Relaxed structures from a DFT study of a vacancy of Ge next to a vacancy of Si in SiGe (F-43m)

They can include metastable forms and reference structures, such as a clean host or a free molecule. Learned potentials proposed many of the starting structures, and made any amorphous part.

The perfect supercell (128 Ge and 128 Si atoms), relaxed in HSEsol:
256
Lattice="-11.0289 11.0289 11.0289 11.0289 -11.0289 11.0289 11.0289 11.0289 -11.0289" pbc="T T T"
Si 9.65 9.65 -9.65
Ge 8.271 8.272 -8.271
Si 9.65 6.893 -6.893
Si 6.892 9.65 -6.893
Ge 8.271 5.514 -5.514
Ge 13.786 5.514 -5.514
Ge 5.514 8.272 -5.514
Ge 11.028 8.272 -5.514
Ge 8.271 11.029 -5.514
Ge 5.514 13.786 -5.514
Si 4.135 4.136 -4.136
Si 9.65 4.136 -4.136
Si 15.164 4.136 -4.136
Si 6.892 6.893 -4.136
Si 12.407 6.893 -4.136
Si 4.135 9.65 -4.136
Si 9.65 9.65 -4.136
Si 6.892 12.407 -4.136
Si 4.135 15.165 -4.136
Ge 2.757 2.757 -2.757
Ge 8.271 2.757 -2.757
Ge 13.786 2.757 -2.757
Ge 5.514 5.514 -2.757
Ge 11.028 5.514 -2.757
Ge 2.757 8.272 -2.757
Ge 8.271 8.272 -2.757
Ge 5.514 11.029 -2.757
Ge 2.757 13.786 -2.757
Si 4.135 1.379 -1.378
Si 9.65 1.379 -1.378
Si 15.164 1.379 -1.378
Si 1.378 4.136 -1.378
Si 6.892 4.136 -1.378
Si 12.407 4.136 -1.378
Si 4.135 6.893 -1.378
Si 9.65 6.893 -1.378
Si 1.378 9.65 -1.378
Si 6.892 9.65 -1.378
Si 4.135 12.407 -1.378
Si 1.378 15.165 -1.378
Ge 2.757 0 0
Ge 8.271 0 0
Ge 13.786 0 0
Ge 19.3 0 0
Ge -0.001 2.757 0
Ge 5.514 2.757 0
Ge 11.028 2.757 0
Ge 16.543 2.757 0
Ge 2.757 5.514 0
Ge 8.271 5.514 0
Ge 13.785 5.514 0
Ge -0.001 8.272 0
Ge 5.514 8.272 0
Ge 11.028 8.272 0
Ge 2.757 11.029 0
Ge 8.271 11.029 0
Ge -0.001 13.786 0
Ge 5.514 13.786 0
Ge 2.757 16.543 0
Ge -0.001 19.301 0
Si 4.135 -1.379 1.379
Si 9.65 -1.379 1.379
Si 15.164 -1.379 1.379
Si 1.378 1.379 1.379
Si 6.892 1.379 1.379
Si 12.407 1.379 1.379
Si 17.921 1.379 1.379
Si -1.379 4.136 1.379
Si 4.135 4.136 1.379
Si 9.65 4.136 1.379
Si 15.164 4.136 1.379
Si 1.378 6.893 1.379
Si 6.892 6.893 1.379
Si 12.407 6.893 1.379
Si -1.379 9.65 1.379
Si 4.135 9.65 1.379
Si 9.65 9.65 1.379
Si 1.378 12.407 1.379
Si 6.892 12.407 1.379
Si -1.379 15.165 1.379
Si 4.135 15.165 1.379
Si 1.378 17.922 1.379
Ge 2.757 -2.757 2.757
Ge 8.271 -2.757 2.757
Ge 13.786 -2.757 2.757
Ge -0.001 0 2.757
Ge 5.514 0 2.757
Ge 11.028 0 2.757
Ge 16.543 0 2.757
Ge -2.758 2.757 2.757
Ge 2.757 2.757 2.757
Ge 8.271 2.757 2.757
Ge 13.786 2.757 2.757
Ge -0.001 5.514 2.757
Ge 5.514 5.514 2.757
Ge 11.028 5.514 2.757
Ge -2.758 8.272 2.757
Ge 2.757 8.272 2.757
Ge 8.271 8.272 2.758
Ge -0.001 11.029 2.757
Ge 5.514 11.029 2.757
Ge -2.758 13.786 2.757
Ge 2.757 13.786 2.757
Ge -0.001 16.543 2.757
Si 4.135 -4.136 4.136
Si 9.65 -4.136 4.136
Si 15.164 -4.136 4.136
Si 1.378 -1.379 4.136
Si 6.892 -1.379 4.136
Si 12.407 -1.379 4.136
Si -1.379 1.379 4.136
Si 4.135 1.379 4.136
Si 9.65 1.379 4.136
Si 15.164 1.379 4.136
Si -4.136 4.136 4.136
Si 1.378 4.136 4.136
Si 6.892 4.136 4.136
Si 12.407 4.136 4.136
Si -1.379 6.893 4.136
Si 4.135 6.893 4.136
Si 9.65 6.893 4.136
Si -4.136 9.65 4.136
Si 1.378 9.65 4.136
Si 6.892 9.65 4.136
Si -1.379 12.408 4.136
Si 4.135 12.408 4.136
Si -4.136 15.165 4.136
Si 1.378 15.165 4.136
Ge 8.271 -5.514 5.515
Ge 13.786 -5.514 5.515
Ge 5.514 -2.757 5.515
Ge 11.028 -2.757 5.515
Ge 2.757 0 5.515
Ge 8.271 0 5.515
Ge 13.786 0 5.515
Ge -0.001 2.757 5.515
Ge 5.514 2.757 5.515
Ge 11.028 2.757 5.515
Ge -2.758 5.514 5.515
Ge 2.757 5.514 5.515
Ge 8.271 5.514 5.515
Ge 13.786 5.514 5.515
Ge -5.515 8.272 5.515
Ge -0.001 8.272 5.515
Ge 5.514 8.272 5.515
Ge 11.028 8.272 5.515
Ge -2.758 11.029 5.515
Ge 2.757 11.029 5.515
Ge 8.271 11.029 5.515
Ge -5.515 13.786 5.515
Ge -0.001 13.786 5.515
Ge 5.514 13.786 5.515
Si 9.65 -6.893 6.893
Si 6.892 -4.136 6.893
Si 12.407 -4.136 6.893
Si 4.135 -1.379 6.893
Si 9.65 -1.379 6.893
Si 1.378 1.379 6.893
Si 6.892 1.379 6.893
Si 12.407 1.379 6.893
Si -1.379 4.136 6.893
Si 4.135 4.136 6.893
Si 9.65 4.136 6.893
Si -4.136 6.893 6.893
Si 1.378 6.893 6.893
Si 6.892 6.893 6.893
Si 12.407 6.893 6.893
Si -6.894 9.65 6.893
Si -1.379 9.65 6.893
Si 4.135 9.65 6.893
Si 9.65 9.65 6.893
Si -4.136 12.407 6.893
Si 1.378 12.407 6.893
Si 6.892 12.408 6.893
Ge 8.271 -8.272 8.272
Ge 5.514 -5.514 8.272
Ge 11.028 -5.514 8.272
Ge 2.757 -2.757 8.272
Ge 8.271 -2.757 8.272
Ge -0.001 0 8.272
Ge 5.514 0 8.272
Ge 11.028 0 8.272
Ge -2.758 2.757 8.272
Ge 2.757 2.757 8.272
Ge 8.271 2.757 8.272
Ge -5.515 5.514 8.272
Ge -0.001 5.514 8.272
Ge 5.514 5.514 8.272
Ge 11.028 5.514 8.272
Ge -8.272 8.272 8.272
Ge -2.758 8.272 8.272
Ge 2.757 8.272 8.272
Ge 8.271 8.272 8.272
Ge -5.515 11.029 8.272
Ge -0.001 11.029 8.272
Ge 5.514 11.029 8.272
Si 9.65 -9.65 9.651
Si 6.892 -6.893 9.651
Si 4.135 -4.136 9.651
Si 9.65 -4.136 9.651
Si 1.378 -1.379 9.651
Si 6.892 -1.379 9.651
Si -1.379 1.379 9.651
Si 4.135 1.379 9.651
Si 9.65 1.379 9.651
Si -4.136 4.136 9.651
Si 1.378 4.136 9.651
Si 6.892 4.136 9.65
Si -6.894 6.893 9.65
Si -1.379 6.893 9.651
Si 4.135 6.893 9.65
Si 9.65 6.893 9.651
Si -9.651 9.65 9.65
Si -4.136 9.65 9.651
Si 1.378 9.65 9.651
Si 6.892 9.65 9.651
Ge 8.271 -5.514 11.029
Ge 5.514 -2.757 11.029
Ge 2.757 0 11.029
Ge 8.271 0 11.029
Ge -0.001 2.757 11.029
Ge 5.514 2.757 11.029
Ge -2.758 5.514 11.029
Ge 2.757 5.514 11.029
Ge 8.271 5.514 11.029
Ge -5.515 8.272 11.029
Ge -0.001 8.272 11.029
Ge 5.514 8.272 11.029
Si 6.892 -4.136 12.408
Si 4.135 -1.379 12.408
Si 1.378 1.379 12.408
Si 6.892 1.379 12.408
Si -1.379 4.136 12.408
Si 4.135 4.136 12.408
Si -4.136 6.893 12.408
Si 1.378 6.893 12.408
Si 6.892 6.893 12.408
Ge 5.514 -5.514 13.786
Ge 2.757 -2.757 13.786
Ge -0.001 0 13.786
Ge 5.514 0 13.786
Ge -2.758 2.757 13.786
Ge 2.757 2.757 13.786
Ge -5.515 5.514 13.786
Ge -0.001 5.514 13.786
Ge 5.514 5.514 13.786
Si 4.135 -4.136 15.165
Si 1.378 -1.379 15.165
Si -1.379 1.379 15.165
Si 4.135 1.379 15.165
Si -4.136 4.136 15.165
Si 1.378 4.136 15.165
Ge 2.757 0 16.544
Ge -0.001 2.757 16.544
Si 1.378 1.379 17.922
Ge -0.001 0 19.301

A periodic cell (127 Ge and 127 Si atoms, charge -1, net moment 1 μB), relaxed in HSEsol:
254
Lattice="-11.0289 11.0289 11.0289 11.0289 -11.0289 11.0289 11.0289 11.0289 -11.0289" pbc="T T T"
Ge 11.02 11.023 -8.276
Si 12.401 9.646 -6.897
Si 9.644 12.411 -6.898
Ge 13.79 5.522 -5.519
Ge 11.022 8.261 -5.52
Ge 8.267 11.028 -5.521
Ge 5.514 13.804 -5.514
Si 15.165 4.145 -4.13
Si 6.896 6.87 -4.148
Si 12.41 6.897 -4.137
Si 9.646 9.648 -4.142
Si 6.894 12.414 -4.139
Ge 5.517 5.506 -2.759
Ge 11.035 5.516 -2.757
Ge 8.27 8.263 -2.767
Ge 5.508 11.031 -2.77
Ge 13.793 2.764 -2.747
Ge 19.278 2.761 -2.741
Si 9.659 1.379 -1.378
Si 15.168 1.38 -1.368
Si 1.373 4.137 -1.373
Si 6.902 4.13 -1.383
Si 12.415 4.149 -1.367
Si 4.137 6.889 -1.381
Si 9.653 6.892 -1.38
Si 6.883 9.645 -1.394
Si 1.391 9.652 -1.39
Si 12.398 9.653 -1.38
Si 4.134 12.421 -1.395
Ge 13.793 -0.004 0.011
Ge 5.52 2.749 -0.006
Ge 11.037 2.765 0.004
Ge 16.536 2.768 0.013
Ge 2.765 5.507 0.001
Ge 8.276 5.514 -0.001
Ge 13.789 5.542 0.012
Ge 0.037 8.256 -0.018
Ge 5.513 8.271 -0.002
Ge 11.027 8.278 -0.002
Ge 2.761 11.039 -0.008
Ge 8.255 11.026 -0.012
Ge 5.513 13.813 -0.029
Ge 2.748 16.574 -0.044
Si 4.13 15.187 1.35
Si 1.373 1.374 1.375
Si 6.909 1.384 1.376
Si 12.416 1.384 1.385
Si 17.919 1.382 1.382
Si 4.142 4.124 1.376
Si 9.687 4.173 1.383
Si 15.167 4.159 1.391
Si 1.395 6.885 1.379
Si 6.888 6.885 1.378
Si 12.493 7.005 1.389
Si -1.333 9.611 1.363
Si 9.619 9.637 1.367
Si 4.135 9.655 1.374
Si 1.376 12.403 1.38
Si 6.882 12.416 1.362
Si 1.343 17.891 1.371
Ge 10.99 11.01 2.736
Ge 2.759 13.794 2.743
Ge -0.055 16.48 2.746
Ge 2.735 19.284 2.747
Ge 5.519 -0.002 2.752
Ge 11.032 0.001 2.756
Ge 16.539 -0.002 2.764
Ge 2.755 2.752 2.755
Ge 8.295 2.777 2.754
Ge 13.788 2.774 2.767
Ge -0.001 5.525 2.759
Ge 5.514 5.506 2.759
Ge 11.085 5.582 2.752
Ge -2.74 8.312 2.761
Ge 2.763 8.274 2.76
Ge 8.259 8.262 2.763
Ge 0 11.024 2.762
Ge 5.513 11.029 2.758
Ge 8.261 13.78 2.753
Si 4.135 -4.128 4.13
Si 6.903 -1.377 4.134
Si 12.413 -1.385 4.129
Si 17.923 -1.39 4.13
Si 4.14 1.378 4.135
Si 9.662 1.39 4.137
Si 15.158 1.384 4.148
Si 1.378 4.139 4.135
Si 6.905 4.14 4.139
Si 12.423 4.173 4.143
Si -1.378 6.91 4.138
Si 4.139 6.89 4.138
Si 9.67 6.915 4.142
Si 6.884 9.638 4.149
Si 1.384 9.65 4.14
Si -1.365 12.418 4.148
Si 4.133 12.408 4.138
Si 9.639 12.403 4.135
Si 1.386 15.17 4.13
Si 6.883 15.163 4.126
Si -1.387 17.898 4.133
Ge 11.035 -2.76 5.51
Ge 16.545 -2.774 5.506
Ge 5.508 -2.744 5.51
Ge 2.751 0.002 5.511
Ge 8.277 0.01 5.514
Ge 13.768 0.002 5.527
Ge -0.01 2.767 5.511
Ge 5.523 2.756 5.518
Ge 11.032 2.778 5.523
Ge -2.766 5.548 5.514
Ge 2.762 5.514 5.518
Ge 8.285 5.517 5.528
Ge 13.818 5.586 5.482
Ge 5.516 8.244 5.544
Ge 0.009 8.272 5.526
Ge 11.071 8.319 5.488
Ge -2.731 11.032 5.506
Ge 2.765 11.016 5.531
Ge 8.263 11.025 5.518
Ge 0.023 13.79 5.512
Ge 5.51 13.788 5.518
Ge -2.765 16.5 5.503
Si -4.155 7.02 6.795
Si 9.607 -6.876 6.912
Si 6.883 -4.132 6.883
Si 12.407 -4.142 6.892
Si 4.133 -1.369 6.895
Si 9.659 -1.376 6.884
Si 15.167 -1.385 6.88
Si 1.372 1.386 6.889
Si 6.891 1.373 6.904
Si 12.381 1.383 6.919
Si 4.14 4.134 6.896
Si 9.64 4.128 6.923
Si -1.386 4.152 6.895
Si 15.162 4.175 6.873
Si 6.889 6.85 6.938
Si 1.384 6.885 6.905
Si 12.419 6.928 6.876
Si 4.136 9.622 6.923
Si 9.658 9.648 6.885
Si -1.37 9.656 6.897
Si -4.131 12.42 6.858
Si 1.39 12.409 6.902
Si 6.884 12.403 6.9
Si -6.888 15.141 6.891
Si -1.364 15.16 6.891
Ge 8.287 -2.769 8.243
Ge -5.507 5.592 8.206
Ge -5.513 11.057 8.233
Ge 13.773 -8.261 8.275
Ge 5.511 -5.498 8.28
Ge 11.024 -5.517 8.272
Ge 2.754 -2.751 8.273
Ge 13.792 -2.76 8.263
Ge -0.004 0.002 8.267
Ge 5.511 -0.002 8.286
Ge 10.984 0.003 8.318
Ge 8.251 2.739 8.318
Ge -2.753 2.766 8.274
Ge 2.761 2.758 8.265
Ge 13.78 2.781 8.262
Ge 5.523 5.435 8.346
Ge 0.008 5.507 8.288
Ge 11.036 5.529 8.264
Ge 2.768 8.224 8.318
Ge -2.756 8.283 8.262
Ge 8.279 8.256 8.277
Ge 0.014 11.025 8.28
Ge 5.513 11.019 8.285
Ge -2.749 13.785 8.261
Si 9.657 -4.134 9.645
Si 6.911 -1.415 9.621
Si -4.142 4.179 9.611
Si -1.38 6.894 9.647
Si -6.903 6.956 9.583
Si -4.148 9.661 9.627
Si -6.894 12.41 9.636
Si 6.883 -6.88 9.664
Si 4.136 -4.114 9.663
Si 9.567 1.345 9.741
Si -1.374 1.377 9.661
Si 4.122 1.386 9.657
Si 1.388 4.116 9.67
Si 12.384 4.132 9.654
Si 4.138 6.815 9.719
Si 9.635 6.86 9.665
Si 1.389 9.638 9.664
Si 6.894 9.633 9.657
Si 6.844 4.002 9.782
Ge 11.021 -8.269 11.033
Ge 8.27 -5.496 11.033
Ge 5.513 -2.715 11.029
Ge 2.761 -0.008 11.016
Ge 10.997 2.744 11.048
Ge -2.756 5.516 11.025
Ge 0.014 8.249 11.037
Ge 5.52 8.242 11.045
Ge -5.52 8.281 11.012
Ge 11.029 8.263 11.008
Ge -8.273 11.03 11.018
Ge -2.756 11.024 11.019
Ge 8.271 11.025 11.027
Ge 8.175 -0.085 11.139
Ge 0.018 2.744 11.057
Ge 2.784 5.387 11.135
Ge 8.255 5.453 11.052
Ge 5.536 2.494 11.238
Si 9.646 -6.883 12.409
Si 6.906 -4.093 12.403
Si 4.417 -1.056 12.384
Si 1.396 1.338 12.444
Si -1.38 4.126 12.409
Si 6.879 6.843 12.423
Si -4.139 6.898 12.397
Si 1.395 6.853 12.423
Si -6.903 9.646 12.401
Si -1.372 9.642 12.404
Si 4.142 9.637 12.413
Si 9.647 9.636 12.399
Si 9.541 4.01 12.455
Si 4.146 3.924 12.571
Si 6.533 0.685 12.789
Ge 2.921 -2.55 13.72
Ge 8.265 -8.26 13.789
Ge 5.525 -5.474 13.779
Ge 8.091 2.519 13.775
Ge 5.511 5.446 13.814
Ge -5.521 5.52 13.775
Ge 0.015 5.479 13.797
Ge 8.265 8.246 13.78
Ge -2.749 8.263 13.783
Ge 2.767 8.252 13.792
Ge 2.769 2.497 14.058
Si 6.935 -1.052 14.876
Si 4.172 -4.032 15.12
Si 1.433 -1.296 15.128
Si 6.889 -6.869 15.162
Si 6.878 4.045 15.174
Si 1.379 4.08 15.208
Si -1.37 6.876 15.168
Si 4.138 6.859 15.168
Ge 5.575 -2.531 16.347
Ge 2.794 0.328 16.281
Ge 5.438 2.697 16.511
Ge -2.778 5.518 16.537
Ge -0.062 2.779 16.575
Ge 2.753 5.496 16.558
Si 4.142 -1.186 17.726
Si 1.38 1.418 17.884
Ge 2.79 -2.645 19.181
Ge 0.011 0.009 19.276
Si 1.388 -1.372 20.648
Si -1.377 1.382 20.67

A periodic cell (127 Ge and 127 Si atoms, charge -2), relaxed in HSEsol:
254
Lattice="-11.0289 11.0289 11.0289 11.0289 -11.0289 11.0289 11.0289 11.0289 -11.0289" pbc="T T T"
Si 6.895 9.646 -6.89
Si 12.403 9.645 -6.891
Ge 13.782 5.516 -5.511
Ge 11.021 8.261 -5.512
Ge 8.277 11.027 -5.507
Ge 5.516 13.79 -5.512
Si 15.166 4.145 -4.126
Si 6.891 6.875 -4.143
Si 12.409 6.898 -4.125
Si 4.138 9.646 -4.138
Si 9.661 9.649 -4.121
Si 6.898 12.41 -4.131
Ge 13.782 2.761 -2.755
Ge 5.502 5.487 -2.784
Ge 11.022 5.511 -2.76
Ge 8.271 8.262 -2.761
Ge 5.515 11.028 -2.757
Ge 2.753 13.79 -2.755
Si 15.163 1.38 -1.378
Si 1.382 4.132 -1.384
Si 6.891 4.128 -1.397
Si 12.409 4.147 -1.373
Si 4.137 6.88 -1.392
Si 9.658 6.898 -1.374
Si 1.377 9.649 -1.378
Si 6.896 9.648 -1.379
Si 4.134 12.409 -1.378
Ge 0.001 2.759 -0.001
Ge 5.512 2.753 -0.01
Ge 11.021 2.759 -0.011
Ge 16.54 2.761 0.002
Ge 2.755 5.513 -0.001
Ge 8.271 5.51 -0.009
Ge 13.787 5.534 0.01
Ge -0.003 8.273 0.001
Ge 5.512 8.265 -0.006
Ge 11.041 8.28 0.008
Ge 2.752 11.032 0.002
Ge 8.278 11.027 0.001
Ge 5.516 13.793 -0.006
Ge 2.755 16.551 -0.011
Si 1.38 1.376 1.374
Si 6.895 1.382 1.374
Si 12.403 1.381 1.374
Si 17.923 1.38 1.377
Si -1.379 4.137 1.377
Si 4.138 4.134 1.374
Si 9.661 4.15 1.378
Si 15.167 4.146 1.384
Si 1.377 6.893 1.377
Si 6.896 6.892 1.376
Si 12.449 6.944 1.399
Si 4.134 9.648 1.377
Si 9.664 9.66 1.388
Si 1.367 12.405 1.384
Si 6.897 12.41 1.376
Si 4.133 15.169 1.374
Si 1.364 17.911 1.378
Si -1.378 20.675 1.376
Ge -0.001 -0.001 2.756
Ge 5.514 0 2.756
Ge 11.028 -0.001 2.757
Ge 16.543 -0.002 2.757
Ge -2.76 2.761 2.76
Ge 2.752 2.762 2.756
Ge 8.277 2.764 2.755
Ge 13.784 2.762 2.756
Ge -0.019 5.532 2.76
Ge 5.515 5.514 2.756
Ge 11.051 5.54 2.754
Ge 2.752 8.274 2.76
Ge 8.278 8.273 2.755
Ge -0.021 11.029 2.758
Ge 5.515 11.029 2.757
Ge 2.752 13.788 2.756
Ge -0.026 16.521 2.754
Ge 2.75 19.294 2.755
Si 4.134 -4.136 4.137
Si 6.894 -1.381 4.137
Si 12.409 -1.383 4.133
Si -1.379 1.38 4.137
Si 4.133 1.381 4.137
Si 9.65 1.38 4.137
Si 15.162 1.38 4.138
Si 1.369 4.145 4.135
Si 6.898 4.14 4.138
Si 12.408 4.144 4.139
Si -1.412 6.926 4.125
Si 4.134 6.893 4.137
Si 9.67 6.91 4.139
Si 6.897 9.648 4.139
Si 1.367 9.655 4.134
Si -1.412 12.405 4.134
Si 4.134 12.41 4.138
Si 1.37 15.163 4.139
Si -1.396 17.902 4.139
Ge -2.85 11.013 5.437
Ge 8.273 -5.516 5.516
Ge 5.511 -2.755 5.519
Ge 11.029 -2.759 5.516
Ge 16.541 -2.768 5.51
Ge 2.755 -0.002 5.519
Ge 8.269 0.003 5.519
Ge 13.781 -0.001 5.519
Ge -0.002 2.761 5.518
Ge 5.516 2.759 5.519
Ge 11.027 2.761 5.518
Ge -2.767 5.534 5.513
Ge 2.753 5.516 5.518
Ge 8.282 5.522 5.517
Ge 13.794 5.528 5.506
Ge -0.02 8.281 5.513
Ge 5.516 8.265 5.522
Ge 11.072 8.305 5.495
Ge 2.752 11.027 5.517
Ge 8.281 11.031 5.51
Ge -0.014 13.777 5.506
Ge 5.515 13.791 5.519
Ge -2.791 16.5 5.495
Si -4.204 12.423 6.812
Si 6.894 -4.136 6.894
Si 12.411 -4.141 6.889
Si 4.138 -1.374 6.904
Si 9.65 -1.38 6.894
Si 1.379 1.381 6.901
Si 6.888 1.376 6.904
Si 12.397 1.377 6.903
Si -1.384 4.147 6.891
Si 4.133 4.134 6.901
Si 9.645 4.134 6.904
Si 15.162 4.144 6.892
Si -4.157 6.944 6.852
Si 1.367 6.898 6.891
Si 6.894 6.882 6.907
Si 12.414 6.905 6.886
Si 4.133 9.645 6.898
Si -1.431 9.67 6.852
Si 9.668 9.652 6.886
Si 1.37 12.41 6.892
Si 6.897 12.405 6.891
Si -1.391 15.158 6.886
Ge -5.511 5.54 8.25
Ge -5.517 11.031 8.241
Ge -0.026 11.025 8.25
Ge -2.791 13.766 8.228
Ge 8.273 -8.27 8.271
Ge 5.511 -5.496 8.29
Ge 11.029 -5.515 8.271
Ge 8.27 -2.756 8.274
Ge 13.784 -2.759 8.271
Ge 2.759 -2.748 8.291
Ge 0.022 -0.004 8.297
Ge 5.514 0 8.293
Ge 11.01 0.002 8.29
Ge 2.766 2.748 8.286
Ge -2.747 2.759 8.279
Ge 8.262 2.755 8.291
Ge 0.003 5.511 8.278
Ge 5.517 5.492 8.297
Ge 11.032 5.521 8.269
Ge -2.766 8.28 8.259
Ge 2.755 8.261 8.279
Ge 8.281 8.272 8.268
Ge 5.515 11.028 8.272
Si 9.652 -4.138 9.648
Si -4.135 4.15 9.639
Si -6.897 6.91 9.63
Si -1.384 6.898 9.642
Si 1.364 9.649 9.639
Si 6.895 9.647 9.649
Si -4.146 9.66 9.636
Si -6.893 12.407 9.629
Si -1.396 12.411 9.63
Si 6.894 -6.892 9.651
Si 4.146 -4.103 9.684
Si 1.42 -1.359 9.702
Si 6.9 -1.386 9.664
Si -1.359 1.382 9.667
Si 4.138 1.376 9.683
Si 9.616 1.368 9.684
Si 1.385 4.129 9.662
Si 6.872 4.094 9.702
Si 12.396 4.134 9.656
Si 4.132 6.873 9.667
Si 9.645 6.885 9.655
Ge 8.27 -5.512 11.03
Ge 11.009 2.755 11.039
Ge -2.748 5.51 11.03
Ge 8.263 5.501 11.037
Ge -5.513 8.273 11.022
Ge 0.003 8.262 11.03
Ge 5.516 8.264 11.03
Ge 11.032 8.272 11.02
Ge -8.268 11.031 11.019
Ge -2.759 11.027 11.022
Ge 2.75 11.027 11.023
Ge 8.278 11.03 11.023
Ge 5.504 -2.701 11.085
Ge 2.834 -0.016 11.121
Ge 8.215 0.009 11.085
Ge 0.043 2.737 11.063
Ge 5.53 2.68 11.121
Ge 2.777 5.471 11.063
Si 6.9 -4.123 12.4
Si 9.637 -1.386 12.4
Si -1.361 4.128 12.409
Si 9.598 4.094 12.428
Si -4.134 6.892 12.404
Si 1.386 6.875 12.409
Si 6.883 6.879 12.417
Si -6.897 9.648 12.403
Si -1.378 9.647 12.404
Si 4.132 9.646 12.405
Si 1.459 1.394 12.475
Si 4.12 4.055 12.475
Si 4.375 -1.196 12.591
Si 6.709 1.139 12.591
Ge 5.514 -5.494 13.786
Ge 2.834 -2.665 13.771
Ge 8.215 -2.701 13.796
Ge 0.03 0.002 13.788
Ge 8.179 2.68 13.771
Ge -2.747 2.753 13.788
Ge -5.514 5.514 13.785
Ge 0.027 5.487 13.798
Ge 5.512 5.484 13.789
Ge -2.751 8.265 13.788
Ge 2.761 8.261 13.788
Ge 8.27 8.264 13.784
Ge 2.921 2.592 13.988
Si 6.709 -1.196 14.925
Si 1.431 4.083 15.149
Si 6.888 -6.882 15.163
Si 4.138 -4.103 15.163
Si 1.459 -1.311 15.18
Si -1.358 1.378 15.165
Si -4.132 4.134 15.162
Si 6.825 4.055 15.18
Si -1.366 6.88 15.163
Si 4.135 6.872 15.165
Ge 2.921 0.202 16.379
Ge 5.312 2.592 16.379
Ge 5.529 -2.665 16.466
Ge 0.016 2.762 16.549
Ge 2.752 5.498 16.549
Si 4.12 -1.311 17.841
Si 1.431 1.363 17.869
Si -1.374 4.132 17.918
Si 4.151 4.083 17.869
Ge 2.777 -2.724 19.257
Ge 0.027 0.012 19.273
Ge 2.752 2.762 19.285
Si 1.386 -1.377 20.661
Si -1.366 1.377 20.666
